Relaxed surfaces of CuGaTe2 (I-42d)

Miller indices refer to the conventional cell with roughly a = 6.0 Å, c = 11.9 Å. A slab's termination, or an adsorbate's site, needn't be the most stable one. Unless it was free, the lattice is the bulk crystal's, which may come from another functional.

A (102) slab (16 Cu, 16 Ga and 32 Te atoms), relaxed in r2SCAN with the first 18 atoms held:
64
Lattice="6.0319 0 0 0 17.0281 0 0 0 29.2548" pbc="T T F"
Te 1.508 8.458 11.482
Te 4.524 6.417 13.515
Te 4.456 2.112 13.563
Ga 0 4.241 13.563
Cu 0 8.498 13.563
Te 4.591 10.626 13.563
Cu 0 12.755 13.563
Te 4.524 14.835 13.611
Ga 0 17.012 13.563
Te 1.508 12.794 15.644
Cu 3.016 2.104 15.692
Te 1.508 4.185 15.739
Ga 3.016 6.361 15.692
Te 1.44 8.49 15.692
Ga 3.016 10.618 15.692
Cu 3.016 14.875 15.692
Te 1.576 17.004 15.692
Te 4.524 2.144 17.772
Te 1.358 12.699 6.893
Te 1.377 8.502 6.979
Te 1.41 16.984 7
Te 1.401 4.25 7.077
Cu 2.554 6.409 7.71
Cu 2.529 10.628 7.715
Ga 2.545 14.738 7.737
Ga 2.606 2.094 7.819
Ga 0.098 8.538 9.199
Te 4.55 10.694 9.242
Cu 0.151 12.715 9.175
Cu 0.046 16.963 9.219
Ga 6.003 4.343 9.315
Te 4.46 6.439 9.337
Te 4.609 14.836 9.315
Te 4.603 2.048 9.424
Cu 2.999 2.097 11.44
Te 1.575 4.241 11.429
Cu 3.008 6.382 11.445
Ga 3.042 10.612 11.407
Te 1.441 12.741 11.417
Te 1.506 17.026 11.364
Ga 3.026 14.849 11.458
Cu 6.024 4.22 17.809
Te 4.591 6.36 17.826
Cu 6.014 8.505 17.815
Ga 0.011 12.781 17.797
Te 4.457 14.889 17.837
Ga 0.026 17.018 17.848
Te 4.522 10.604 17.891
Te 1.587 8.554 19.83
Te 1.444 4.163 19.918
Ga 2.987 6.259 19.94
Te 1.593 12.794 19.94
Cu 3.062 10.667 20.036
Te 1.534 16.936 20.013
Ga 3.114 2.064 20.055
Cu 3.167 14.914 20.08
Ga 5.622 8.507 21.436
Cu 5.57 4.193 21.545
Ga 5.561 12.892 21.518
Cu 5.545 17.001 21.54
Te 4.417 6.352 22.178
Te 4.393 2.1 22.276
Te 4.426 10.646 22.255
Te 4.374 14.93 22.362
